Relaxed point defects in KTl4In5Se10 (I4/mcm)

Each is one defect in a periodic cell, named by the atoms that it adds and removes. Nearby atoms may have rearranged, and its site needn't be the most stable one. Unless it was free, the lattice is the bulk crystal's, which may come from another functional.

Tl in place of one Se atom (In20K4Se39Tl17, charge -2, atomic moments summing to 0.4 μB), relaxed in r2SCAN+rVV10:
80
Lattice="-8.0532 -8.0532 0 8.0532 -8.0532 0 -4.0266 -4.0266 17.1851" pbc="T T T"
Se -1.389 -13.452 -0.001
Tl 1.884 -10.102 0.006
Se 5.526 -9.354 -0.001
Se -1.379 -5.363 -0.001
Se 1.446 -2.573 0
Tl -0.071 -15.916 1.687
Tl -3.799 -12.114 1.686
Tl 3.958 -12.089 1.739
In 0.243 -11.898 1.663
In -4.067 -8.07 1.722
Tl -0.051 -7.959 1.711
In 4.054 -7.984 1.706
In 0.055 -3.954 1.714
Se -5.442 -9.471 3.444
Se 2.644 -9.402 3.427
Se -2.65 -6.681 3.443
Se 1.396 -5.417 3.425
Se -1.405 -2.623 3.429
Se -2.618 -14.703 3.49
Se 1.388 -13.599 3.549
Se -1.456 -10.706 3.533
In -0.056 -12.164 5.146
Tl 3.939 -12.15 5.068
Tl -4.033 -12.048 5.07
Tl -0.055 -8.188 5.077
Tl -8.035 -8.097 5.093
In -0.036 -4.058 5.141
In -4.048 -8.077 5.166
In 4.018 -8.061 5.19
Se 1.362 -10.73 6.846
Se -1.441 -13.531 6.901
Se -6.683 -10.711 6.859
Se -2.661 -9.472 6.896
Se 5.399 -9.485 6.895
Se -5.436 -6.688 6.897
Se 2.598 -6.677 6.895
Se -1.43 -5.454 6.854
K -0.029 -16.132 8.594
K -4.053 -12.112 8.585
In -0.03 -12.113 8.579
K 3.994 -12.106 8.583
In -4.055 -8.083 8.616
K -0.023 -8.086 8.591
In 3.996 -8.082 8.6
In -0.031 -4.056 8.566
Se -2.667 -14.749 10.328
Se -6.688 -13.497 10.285
Se 1.373 -13.504 10.291
Se -9.475 -10.711 10.28
Se -1.428 -10.703 10.28
Se -5.458 -9.48 10.328
Se 2.588 -9.5 10.281
Se -2.654 -6.678 10.319
In -4.083 -16.181 12.033
In -8.083 -12.101 12.009
In -0.013 -12.08 11.989
In -4.063 -8.076 12.038
Tl -0.105 -16.171 12.107
Tl -4.1 -12.196 12.092
Tl -0.02 -8.023 12.108
Tl -4.011 -4.045 12.086
Se -2.636 -17.605 13.638
Se -5.497 -14.721 13.633
Se -6.68 -10.7 13.725
Se 1.403 -10.671 13.689
Se -1.414 -5.441 13.737
Se -1.374 -13.435 13.752
Se -2.634 -9.437 13.756
Se -5.43 -6.648 13.754
Tl -4.057 -12.023 15.431
Tl -0.018 -16.103 15.458
In -3.797 -15.902 15.517
In -8.079 -12.095 15.452
In 0.034 -12.017 15.472
Tl 3.97 -11.898 15.499
Tl 0.222 -8.081 15.491
In -3.972 -7.98 15.472
Se -6.633 -13.435 17.183
Se -9.431 -10.652 17.177
Se -1.304 -10.519 17.178

In in place of one Se atom (In21K4Se39Tl16, charge +1), relaxed in r2SCAN+rVV10:
80
Lattice="-8.0532 -8.0532 0 8.0532 -8.0532 0 -4.0266 -4.0266 17.1851" pbc="T T T"
Se -1.395 -13.477 0.005
Se -2.608 -9.44 0.04
Se -5.416 -6.641 0.03
Se 1.422 -2.607 0.045
Tl -0.212 -7.823 1.48
In 0.18 -12.231 1.63
In 3.63 -8.374 1.556
Tl -3.966 -4.169 1.627
Tl -0.272 -16.163 1.699
Tl -4.066 -12.366 1.682
In -4.144 -8.165 1.73
In -0.013 -3.986 1.723
Se 1.459 -13.605 3.446
Se -0.743 -10.523 3.446
Se 5.03 -7.025 3.423
Se -2.684 -6.719 3.431
Se 1.344 -5.429 3.45
Se -1.475 -2.657 3.438
Se -5.479 -9.551 3.458
In 1.893 -9.579 3.49
Tl -0.296 -16.152 5.086
Tl -4.057 -12.34 5.088
In -4.131 -8.135 5.162
Tl -3.95 -4.146 5.169
In 0 -3.953 5.168
In 0.182 -12.233 5.271
In 3.67 -8.307 5.335
Tl -0.24 -7.735 5.268
Se -2.602 -9.42 6.846
Se -1.398 -13.48 6.885
Se -6.635 -10.64 6.854
Se -5.404 -6.618 6.858
Se -1.408 -5.353 6.894
Se 1.45 -10.724 6.969
Se 5.398 -9.458 6.952
Se 2.611 -6.57 7.011
In -7.999 -12.023 8.623
K -3.988 -12.003 8.582
K -8.017 -8.023 8.576
In -3.968 -7.993 8.585
In -3.989 -16.047 8.667
In 0.002 -12.091 8.651
K 4.033 -12.048 8.676
K 0.036 -8.063 8.662
Se 1.414 -13.487 10.35
Se -6.631 -13.437 10.338
Se -1.392 -10.657 10.333
Se -9.414 -10.642 10.331
Se -5.39 -9.404 10.284
Se 2.649 -9.421 10.346
Se -2.581 -6.613 10.315
Se -2.583 -14.656 10.362
In -3.997 -16.081 12.041
Tl -4.035 -12.037 12.016
In 0.031 -12.043 12.027
Tl -8.023 -8.045 12.039
In -3.998 -8.015 12.012
In -8.027 -12.039 12.054
Tl 0.018 -8.021 12.09
Tl -3.996 -3.995 12.102
Se -2.603 -17.504 13.738
Se -5.409 -14.676 13.745
Se -6.597 -10.638 13.75
Se 1.464 -10.617 13.702
Se -2.601 -9.406 13.743
Se -5.375 -6.61 13.744
Se -1.362 -13.432 13.752
Se -1.354 -5.368 13.807
Tl -3.9 -12.079 15.347
In -4.026 -16.112 15.427
Tl 0.019 -15.997 15.381
In 0.084 -11.997 15.411
In -7.967 -12.003 15.492
In -3.979 -8.001 15.456
Tl 0.043 -7.933 15.455
Tl -3.933 -4 15.485
Se -2.575 -14.746 17.109
Se 1.386 -13.486 17.117
Se -1.408 -10.613 17.057
Se -5.442 -9.39 17.171

In in place of one Se atom (In21K4Se39Tl16, charge +3), relaxed in r2SCAN+rVV10:
80
Lattice="-8.0532 -8.0532 0 8.0532 -8.0532 0 -4.0266 -4.0266 17.1851" pbc="T T T"
Se -2.59 -9.417 0.031
Se 5.495 -9.41 0.017
Se -5.383 -6.598 0.046
Se -1.38 -5.372 0.04
Se 1.44 -2.581 0.037
Se -1.335 -13.407 0.054
Tl 4.093 -11.997 1.621
Tl -7.936 -7.985 1.643
In 4.07 -7.992 1.625
Tl 0.036 -7.913 1.586
Tl -3.957 -11.963 1.682
In 0.084 -11.915 1.661
In -3.998 -8.023 1.727
In 0.053 -3.987 1.732
Se -5.409 -9.439 3.443
Se 2.635 -9.321 3.398
Se 1.412 -5.457 3.445
Se -2.603 -14.753 3.503
Se 1.362 -13.377 3.497
Se -1.378 -10.674 3.484
Se -2.586 -6.687 3.5
Se -1.384 -2.65 3.485
In -0.96 -12.932 4.639
Tl -4.323 -12.002 5.124
Tl -7.97 -8.338 5.108
Tl -0.098 -7.964 5.091
Tl -3.601 -4.254 5.077
In -4.02 -8.098 5.216
In 4.007 -8.046 5.227
In 0.013 -4.101 5.172
In 1.59 -11.096 5.383
Se -1.636 -13.74 6.94
Se -6.701 -10.734 6.898
Se -2.636 -9.503 6.922
Se 5.338 -9.528 6.887
Se -5.436 -6.665 6.881
Se 2.548 -6.716 6.907
Se -1.417 -5.487 6.875
In -4.023 -16.099 8.612
K 3.945 -12.091 8.634
K -4.207 -12.048 8.62
K -8.005 -8.205 8.598
In -4.015 -8.04 8.626
K -0.015 -8.122 8.66
In -0.075 -4.07 8.653
In -0.673 -12.717 9.057
Se -2.581 -14.647 10.258
Se -6.679 -13.475 10.345
Se -9.47 -10.661 10.332
Se -2.612 -6.621 10.317
Se 1.391 -13.464 10.354
Se -1.414 -10.662 10.368
Se -5.406 -9.415 10.374
Se 2.674 -9.402 10.367
In -3.983 -16.056 12.073
In -8.023 -12.009 12.059
Tl -3.99 -11.952 12.091
In 0.112 -11.944 12.115
Tl -7.945 -7.981 12.078
In -3.983 -7.996 12.066
Tl 0.05 -7.9 12.142
Tl -3.906 -3.959 12.108
Se -1.339 -13.41 13.743
Se -2.566 -17.449 13.76
Se -5.368 -14.645 13.768
Se -6.624 -10.635 13.79
Se 1.491 -10.589 13.827
Se -2.586 -9.401 13.786
Se -5.388 -6.595 13.785
Se -1.375 -5.375 13.773
Tl -4.004 -12.047 15.415
Tl -8.004 -8.035 15.412
In -3.979 -16.069 15.476
In -8.025 -12.043 15.494
In 0.05 -12.045 15.463
In -3.995 -8.007 15.492
Tl 0.032 -8.018 15.491
Tl -3.988 -4 15.46
Se -2.539 -14.615 17.152
Se -1.349 -10.602 17.176

In in place of one Se atom (In21K4Se39Tl16, charge -1), relaxed in r2SCAN+rVV10:
80
Lattice="-8.0532 -8.0532 0 8.0532 -8.0532 0 -4.0266 -4.0266 17.1851" pbc="T T T"
In 1.752 -10.119 0.033
Se -2.579 -9.426 0.001
Se 5.436 -9.415 0.001
Se -1.386 -5.378 -0.001
Se 1.433 -2.573 0.004
Tl -0.08 -15.947 1.689
Tl -3.812 -12.114 1.688
In 0.253 -11.959 1.689
In -4.052 -8.094 1.711
In 4.008 -8.009 1.71
Tl -0.01 -7.883 1.747
In 0.044 -3.951 1.713
Tl -4.031 -4.111 1.766
Se -5.433 -9.467 3.441
Se 2.629 -9.424 3.448
Se -2.66 -6.651 3.407
Se 1.378 -5.434 3.41
Se -1.448 -2.657 3.422
Se -2.636 -14.718 3.468
Se 1.406 -13.598 3.549
Se -1.421 -10.708 3.496
In -0.041 -12.149 5.148
Tl -4.001 -12.03 5.057
Tl -0.034 -8.192 5.132
Tl -8.06 -8.083 5.088
In -0.056 -4.076 5.141
Tl 3.931 -12.095 5.155
In -4.052 -8.051 5.156
In 4.008 -8.054 5.192
Se -6.689 -10.713 6.833
Se -1.439 -13.52 6.886
Se 1.363 -10.718 6.86
Se 5.395 -9.48 6.894
Se -2.653 -9.45 6.875
Se -5.433 -6.671 6.892
Se 2.592 -6.669 6.898
Se -1.433 -5.456 6.877
K -4.055 -12.094 8.553
In -0.045 -12.104 8.584
K 3.999 -12.099 8.623
K -8.071 -8.07 8.558
In -4.041 -8.064 8.612
K -0.02 -8.065 8.626
In 3.99 -8.078 8.601
In -0.025 -4.036 8.571
Se -2.662 -14.731 10.318
Se -6.687 -13.464 10.311
Se 1.365 -13.493 10.296
Se -9.468 -10.684 10.287
Se -1.435 -10.685 10.284
Se -5.458 -9.471 10.311
Se 2.591 -9.483 10.305
Se -2.659 -6.676 10.345
In -4.062 -16.157 12.038
Tl -0.107 -16.109 12.029
Tl -4.082 -12.189 12.039
In -8.087 -12.057 12.027
In -0.019 -12.06 11.992
In -4.078 -8.087 12.041
Tl 4.017 -12.082 12.092
Tl 0.014 -7.994 12.127
Se -2.614 -17.603 13.638
Se -5.444 -14.718 13.688
Se -1.386 -13.437 13.738
Se 1.398 -10.679 13.711
Se -1.404 -5.429 13.746
Se -6.675 -10.668 13.766
Se -2.645 -9.452 13.768
Se -5.462 -6.676 13.77
Tl -3.997 -11.947 15.416
Tl -8.037 -8.109 15.415
In -3.765 -15.96 15.503
In -8.055 -12.114 15.466
In 0.005 -12.027 15.472
Tl 3.97 -11.935 15.496
Tl 0.226 -8.077 15.491
In -3.973 -7.982 15.476
Se -5.39 -17.478 17.183
Se -9.441 -10.679 17.177
Se -1.304 -10.5 17.178

In in place of one Se atom (In21K4Se39Tl16, charge -3), relaxed in r2SCAN+rVV10:
80
Lattice="-8.0532 -8.0532 0 8.0532 -8.0532 0 -4.0266 -4.0266 17.1851" pbc="T T T"
Se -1.406 -13.446 0.003
In 1.814 -10.238 0.014
Se -2.634 -9.426 0.002
Se 5.56 -9.345 -0.001
Se -5.409 -6.631 -0.001
Se -1.402 -5.404 -0.002
Tl -0.088 -15.965 1.689
Tl -3.873 -12.135 1.688
Tl 3.83 -12.031 1.711
In 0.188 -11.899 1.655
In -4.073 -8.073 1.734
Tl 0 -8.124 1.656
In 3.998 -8.05 1.684
In 0.007 -4.008 1.711
Se -2.651 -14.726 3.45
Se 1.406 -5.391 3.446
Se -1.376 -2.593 3.431
Se 1.348 -13.591 3.535
Se -1.474 -10.715 3.535
Se -5.458 -9.475 3.463
Se 2.62 -9.411 3.456
Se -2.657 -6.711 3.474
Tl -4.045 -4.143 4.946
Tl -0.083 -8.09 4.978
Tl -4.015 -12.055 5.096
Tl -8.039 -8.052 5.114
In 0.012 -3.988 5.147
In -0.042 -12.131 5.153
In -4.061 -8.089 5.181
In 4.012 -8.054 5.188
Se 1.377 -10.704 6.842
Se -1.405 -5.412 6.831
Se -1.423 -13.503 6.918
Se -6.652 -10.668 6.897
Se -2.655 -9.466 6.912
Se 5.421 -9.45 6.892
Se -5.436 -6.671 6.904
Se 2.623 -6.642 6.898
K 4.007 -12.07 8.522
K 0 -8.066 8.538
In -4.024 -16.095 8.602
K -0.015 -16.102 8.649
In 0.001 -12.076 8.583
In -4.047 -8.063 8.615
In -0.013 -4.046 8.568
K -4.027 -12.09 8.653
Se -2.643 -14.72 10.335
Se -6.676 -13.491 10.283
Se 1.403 -13.474 10.291
Se -9.47 -10.703 10.271
Se -1.398 -10.675 10.291
Se 2.613 -9.469 10.273
Se -2.623 -6.639 10.282
Se -5.425 -9.441 10.356
In -4.053 -16.146 12.033
In -8.094 -12.11 12.003
In 0.003 -12.075 11.997
In -4.006 -8.01 12.036
Tl 0.011 -8.027 12.087
Tl -4.001 -4.004 12.067
Tl -4.124 -12.087 12.219
Tl -8.091 -8.148 12.215
Se -5.498 -14.74 13.647
Se -2.652 -17.597 13.654
Se -1.367 -13.448 13.733
Se -6.693 -10.715 13.7
Se 1.391 -10.681 13.724
Se -2.611 -9.406 13.74
Se -5.399 -6.615 13.746
Se -1.423 -5.443 13.735
Tl -0.106 -16.061 15.509
In -3.827 -15.923 15.539
Tl -3.986 -12.228 15.475
In -8.079 -12.088 15.451
In 0.005 -12.062 15.491
Tl 3.967 -11.941 15.501
Tl 0.146 -8.092 15.49
In -4.022 -8.033 15.472
Se -1.31 -10.524 17.173
Se -2.616 -6.639 17.183

In in place of one Se atom (In21K4Se39Tl16, charge +2, atomic moments summing to 0.6 μB), relaxed in r2SCAN+rVV10:
80
Lattice="-8.0532 -8.0532 0 8.0532 -8.0532 0 -4.0266 -4.0266 17.1851" pbc="T T T"
Se 1.466 -10.705 0.014
Se -2.602 -9.442 0.037
Se -5.412 -6.649 0.024
Se 1.421 -2.622 0.043
Tl -0.261 -7.825 1.472
In 0.153 -12.263 1.65
In 3.744 -8.243 1.602
Tl -3.975 -4.193 1.634
Tl -0.163 -16.204 1.665
Tl -4.089 -12.243 1.653
In -4.14 -8.166 1.72
In -0.019 -3.996 1.726
Se 1.441 -13.653 3.441
Se 5.127 -6.93 3.416
Se -2.691 -6.73 3.436
Se -1.467 -2.645 3.437
Se -0.858 -10.593 3.452
Se -5.483 -9.552 3.454
Se 1.357 -5.426 3.451
In 1.709 -9.479 3.585
Tl -0.153 -16.196 5.096
Tl -4.087 -12.207 5.091
Tl -3.975 -4.192 5.144
In 0.133 -12.293 5.247
In -4.137 -8.14 5.169
In -0.008 -3.961 5.159
In 3.853 -8.142 5.325
Tl -0.329 -7.708 5.268
Se -2.599 -9.425 6.842
Se -1.413 -13.505 6.9
Se -6.629 -10.664 6.853
Se 1.461 -10.729 6.859
Se 5.381 -9.48 6.93
Se -5.413 -6.637 6.864
Se -1.412 -5.368 6.884
Se 2.593 -6.608 6.99
In 0.007 -12.078 8.613
In -7.993 -12.046 8.627
K -3.982 -12.03 8.593
K -8.02 -8.028 8.594
In -3.968 -8.002 8.595
In -4.006 -16.079 8.68
K 4.026 -12.053 8.662
K 0.045 -8.078 8.662
Se -6.623 -13.455 10.334
Se 1.424 -13.463 10.319
Se -9.412 -10.655 10.318
Se -1.376 -10.649 10.307
Se -5.386 -9.416 10.289
Se -2.581 -6.617 10.317
Se -2.59 -14.674 10.351
Se 2.647 -9.434 10.373
In -8.021 -12.047 12.047
Tl -4.028 -12.028 12.008
In 0.035 -12.039 12.013
Tl -8.012 -8.046 12.042
In -3.998 -8.02 12.016
In -3.992 -16.078 12.061
Tl 0.018 -8.019 12.082
Tl -3.999 -4.008 12.092
Se -1.365 -13.435 13.739
Se -6.593 -10.639 13.743
Se 1.45 -10.631 13.723
Se -2.595 -9.415 13.748
Se -5.383 -6.616 13.749
Se -2.594 -17.485 13.774
Se -5.396 -14.664 13.769
Se -1.35 -5.375 13.8
Tl -3.903 -12.081 15.332
Tl 0.01 -16.006 15.385
In 0.063 -12.018 15.418
Tl 0.053 -7.951 15.428
In -4.012 -16.082 15.464
In -7.964 -12.01 15.479
In -3.984 -8.011 15.452
Tl -3.938 -3.966 15.459
Se -1.424 -10.632 17.099
Se -5.425 -17.511 17.178
Se 1.354 -13.497 17.161
Se -5.445 -9.404 17.175

In in place of one Se atom (In21K4Se39Tl16, charge -2, atomic moments summing to 0.4 μB), relaxed in r2SCAN+rVV10:
80
Lattice="-8.0532 -8.0532 0 8.0532 -8.0532 0 -4.0266 -4.0266 17.1851" pbc="T T T"
Se -1.379 -13.433 0
In 1.821 -10.213 0.02
Se -2.604 -9.414 0.002
Se -1.383 -5.376 0.002
Se 1.441 -2.582 0.002
Tl -0.074 -15.932 1.688
Tl -3.82 -12.127 1.689
Tl 3.95 -12.062 1.728
In 0.217 -11.908 1.681
In -4.055 -8.067 1.725
Tl -0.001 -8.007 1.695
In 4.006 -8.046 1.689
In 0.045 -3.967 1.714
Se -5.438 -9.465 3.446
Se 1.395 -5.418 3.431
Se -1.401 -2.62 3.432
Se -2.645 -14.729 3.456
Se 1.38 -13.584 3.54
Se -1.451 -10.707 3.53
Se 2.625 -9.423 3.456
Se -2.647 -6.68 3.451
Tl -4.031 -12.051 5.068
Tl 3.951 -12.149 5.061
Tl -0.064 -8.165 5.072
Tl -8.049 -8.087 5.093
In -0.029 -4.049 5.146
In -0.05 -12.153 5.156
In -4.051 -8.071 5.168
In 4.013 -8.056 5.189
Se -1.439 -13.52 6.907
Se -6.678 -10.699 6.863
Se 1.365 -10.72 6.853
Se -2.659 -9.465 6.896
Se 5.402 -9.473 6.893
Se -5.438 -6.678 6.898
Se 2.601 -6.665 6.894
Se -1.426 -5.441 6.861
K -0.025 -16.119 8.6
K -4.052 -12.101 8.591
In -0.028 -12.098 8.586
K 3.995 -12.093 8.581
In -4.049 -8.07 8.615
K -0.019 -8.073 8.59
In 4 -8.069 8.599
In -0.029 -4.04 8.571
Se -2.663 -14.733 10.324
Se -6.69 -13.481 10.293
Se 1.376 -13.492 10.297
Se -9.475 -10.695 10.283
Se -1.427 -10.687 10.285
Se -5.451 -9.465 10.329
Se 2.589 -9.486 10.283
Se -2.65 -6.664 10.318
In -4.075 -16.163 12.028
In -8.086 -12.079 12.016
In -0.012 -12.065 11.993
In -4.053 -8.065 12.039
Tl -0.092 -16.156 12.118
Tl -4.11 -12.159 12.107
Tl -0.017 -8.014 12.113
Tl -4.022 -4.03 12.087
Se -5.485 -14.717 13.647
Se -2.64 -17.584 13.65
Se -1.378 -13.441 13.735
Se -6.672 -10.689 13.725
Se 1.394 -10.681 13.713
Se -1.409 -5.428 13.743
Se -2.629 -9.433 13.754
Se -5.42 -6.641 13.755
Tl -0.027 -16.07 15.472
In -3.816 -15.91 15.509
In -8.06 -12.086 15.456
Tl -3.99 -12.077 15.455
In 0.015 -12.053 15.485
Tl 3.982 -11.914 15.499
Tl 0.201 -8.085 15.491
In -3.982 -7.995 15.476
Se 1.526 -13.378 17.183
Se -9.425 -10.651 17.18
Se -1.299 -10.516 17.175

In in place of one K atom (In21K3Se40Tl16, charge +2), relaxed in r2SCAN+rVV10:
80
Lattice="-8.0532 -8.0532 0 8.0532 -8.0532 0 -4.0266 -4.0266 17.1851" pbc="T T T"
Se 1.406 -10.682 0.021
Se 5.43 -9.461 0.013
Se 2.622 -6.656 -0.001
Se -1.399 -5.432 0.006
Tl -4.041 -12.096 1.683
In -0.01 -12.094 1.721
Tl -8.057 -8.068 1.742
In -4.032 -8.055 1.712
In 4.025 -8.054 1.723
Tl 0.003 -8.033 1.727
Tl -4.02 -4.036 1.701
In 0.007 -4.022 1.718
Se -2.618 -14.673 3.42
Se 1.409 -13.501 3.43
Se -5.428 -9.479 3.424
Se -2.649 -6.648 3.446
Se -1.424 -2.609 3.41
Se -1.407 -10.718 3.464
Se 2.655 -9.453 3.472
Se 1.41 -5.388 3.465
Tl 3.997 -12.103 5.109
Tl -4.007 -12.047 5.104
Tl -0.01 -8.064 5.113
Tl -7.995 -8.03 5.138
In 0.008 -12.127 5.171
In -4.044 -8.065 5.158
In 4.051 -7.996 5.155
In -0.032 -3.982 5.155
Se -1.373 -13.591 6.898
Se 1.375 -10.711 6.892
Se -6.759 -10.566 6.914
Se -2.669 -9.458 6.891
Se 5.457 -9.408 6.918
Se -5.51 -6.689 6.85
Se 2.599 -6.643 6.864
Se -1.411 -5.428 6.851
In -0.388 -16.266 8.621
K -4.052 -12.08 8.599
In -0.01 -12.124 8.606
K 3.999 -12.099 8.604
In -4.101 -8.053 8.586
K -0.055 -8.075 8.592
In 3.913 -8.063 8.595
In -0.016 -4.069 8.582
Se -2.546 -14.81 10.254
Se 1.34 -13.583 10.314
Se -6.666 -13.481 10.31
Se -1.409 -10.709 10.309
Se -9.416 -10.607 10.272
Se 2.599 -9.469 10.338
Se -5.524 -9.415 10.319
Se -2.661 -6.657 10.283
In -3.982 -16.168 12.03
In -0.014 -12.103 12.029
In -8.012 -12.036 12.026
In -4.043 -8.038 12.016
Tl -4.002 -12.014 12.094
Tl -7.967 -8.028 12.096
Tl -0.006 -8.036 12.073
Tl -4.062 -4.067 12.099
Se -5.373 -14.705 13.71
Se 1.405 -10.704 13.737
Se -2.643 -9.455 13.729
Se -1.4 -5.388 13.713
Se -2.602 -17.54 13.772
Se -1.413 -13.495 13.765
Se -6.626 -10.66 13.765
Se -5.419 -6.632 13.758
In -4.011 -16.106 15.466
Tl -0.01 -16.088 15.484
In -8.054 -12.072 15.462
Tl -4.014 -12.113 15.5
In 0.007 -12.089 15.471
Tl 4.036 -12.068 15.522
In -4.027 -8.06 15.47
Tl 0.021 -8.04 15.46
Se -5.43 -17.511 17.17
Se -6.65 -13.481 17.179
Se -9.456 -10.673 17.182
Se -2.619 -6.65 17.174

One K vacancy (In40K7Se80Tl32, charge -1), relaxed in r2SCAN+rVV10:
159
Lattice="0 16.1065 0 16.1065 0 0 4.0266 4.0266 -17.1851" pbc="T T T"
Se 6.657 5.422 -17.183
Se 18.732 6.658 -17.172
Se 6.655 13.484 -17.182
Se 5.427 17.506 -17.173
Se 17.503 18.737 -17.172
Tl 8.043 8.045 -15.62
In 8.042 4.018 -15.464
Tl 12.064 4.028 -15.479
In 16.105 4.04 -15.458
In 12.077 8.044 -15.476
Tl 16.12 8.043 -15.473
In 4.044 8.059 -15.466
Tl 4.036 12.072 -15.478
In 8.063 12.076 -15.476
Tl 12.075 12.068 -15.485
In 16.111 12.078 -15.466
In 4.018 16.11 -15.457
Tl 8.049 16.123 -15.473
In 12.082 16.108 -15.466
Tl 16.124 16.119 -15.466
Tl 4.021 4.028 -15.219
Se 9.457 5.429 -13.766
Se 13.478 6.655 -13.755
Se 10.683 9.445 -13.759
Se 18.734 9.457 -13.759
Se 6.661 10.682 -13.76
Se 9.453 13.476 -13.751
Se 5.433 14.7 -13.761
Se 13.481 14.709 -13.752
Se 14.7 18.731 -13.758
Se 17.494 5.42 -13.729
Se 5.424 6.667 -13.741
Se 14.712 10.681 -13.749
Se 17.506 13.475 -13.747
Se 10.685 17.501 -13.747
Se 18.741 17.491 -13.724
Se 6.662 18.738 -13.733
Tl 12.08 4.036 -12.077
Tl 8.031 8.043 -12.135
Tl 16.111 8.033 -12.074
Tl 4.029 12.078 -12.078
Tl 12.078 12.083 -12.085
Tl 8.044 16.126 -12.074
Tl 16.125 16.113 -12.062
In 16.107 3.996 -12.014
In 8.052 4.057 -12.021
In 4.002 8.045 -12.021
In 12.081 8.054 -12.031
In 8.049 12.078 -12.03
In 16.106 12.081 -12.021
In 4.059 16.102 -12.014
In 12.085 16.104 -12.023
Tl 4.034 4.034 -11.602
Se 9.442 2.647 -10.308
Se 17.496 2.595 -10.311
Se 14.72 5.409 -10.304
Se 6.664 5.458 -10.315
Se 2.592 6.663 -10.317
Se 10.686 6.656 -10.319
Se 5.408 9.444 -10.314
Se 13.478 9.457 -10.318
Se 9.455 10.683 -10.319
Se 17.503 10.684 -10.311
Se 6.655 13.476 -10.316
Se 14.707 13.478 -10.308
Se 2.645 14.718 -10.302
Se 10.683 14.706 -10.313
Se 5.46 17.497 -10.317
Se 13.476 17.502 -10.31
In 7.995 4.027 -8.592
K 12.085 4.03 -8.587
In 16.167 4.028 -8.586
In 4.026 7.999 -8.598
K 8.054 8.055 -8.621
In 12.082 8.051 -8.598
K 16.102 8.054 -8.597
K 4.032 12.084 -8.587
In 8.056 12.08 -8.596
K 12.084 12.082 -8.586
In 16.11 12.079 -8.587
K 8.053 16.102 -8.596
In 12.081 16.105 -8.588
K 16.1 16.1 -8.57
In 4.027 16.171 -8.589
Se 6.669 2.59 -6.87
Se 14.722 2.642 -6.872
Se 9.441 5.414 -6.879
Se 17.496 5.464 -6.865
Se 5.462 6.67 -6.877
Se 13.482 6.66 -6.874
Se 2.643 9.439 -6.879
Se 10.681 9.449 -6.876
Se 6.662 10.681 -6.874
Se 14.709 10.678 -6.866
Se 9.451 13.481 -6.871
Se 17.501 13.478 -6.864
Se 5.413 14.724 -6.876
Se 13.481 14.708 -6.866
Se 2.593 17.495 -6.864
Se 10.683 17.501 -6.868
Tl 4.032 4.027 -5.584
In 8.053 4 -5.17
In 16.111 4.055 -5.163
In 4.057 8.053 -5.171
In 12.082 8.052 -5.163
In 8.05 12.082 -5.161
In 16.1 12.084 -5.153
In 3.999 16.108 -5.163
In 12.083 16.11 -5.155
Tl 12.089 4.025 -5.108
Tl 8.045 8.031 -5.12
Tl 16.125 8.044 -5.108
Tl 4.026 12.086 -5.108
Tl 12.083 12.083 -5.099
Tl 8.033 16.112 -5.108
Tl 16.116 16.126 -5.046
Se 5.419 1.398 -3.454
Se 6.661 5.417 -3.457
Se 2.635 6.665 -3.455
Se 13.474 1.397 -3.424
Se 1.389 2.639 -3.446
Se 9.463 2.629 -3.429
Se 14.696 5.424 -3.423
Se 10.688 6.653 -3.437
Se 5.426 9.467 -3.428
Se 13.475 9.453 -3.435
Se 1.404 10.69 -3.436
Se 9.453 10.687 -3.437
Se 6.652 13.476 -3.433
Se 14.708 13.474 -3.42
Se 2.628 14.705 -3.417
Se 10.686 14.705 -3.433
Tl 4.021 4.029 -1.959
In 8.052 4.038 -1.728
Tl 12.085 4.015 -1.7
In 16.101 4.013 -1.718
Tl 8.047 8.041 -1.723
Tl 16.122 8.046 -1.716
In 4.014 8.058 -1.728
In 12.082 8.05 -1.718
Tl 4.023 12.093 -1.7
In 8.053 12.08 -1.718
Tl 12.089 12.082 -1.692
In 16.12 12.082 -1.709
In 4.037 16.125 -1.721
Tl 8.042 16.117 -1.717
In 12.081 16.099 -1.71
Tl 16.121 16.124 -1.572
Se 10.673 1.396 0
Se 6.661 2.624 -0.013
Se 1.392 5.435 -0.012
Se 9.457 5.425 0
Se 5.429 6.661 -0.016
Se 13.483 6.655 -0.001
Se 10.682 9.449 0.002
Se 6.657 10.68 0.001
Se 14.715 10.673 0
Se 9.449 13.483 -0.001
Se 5.428 14.711 -0.002
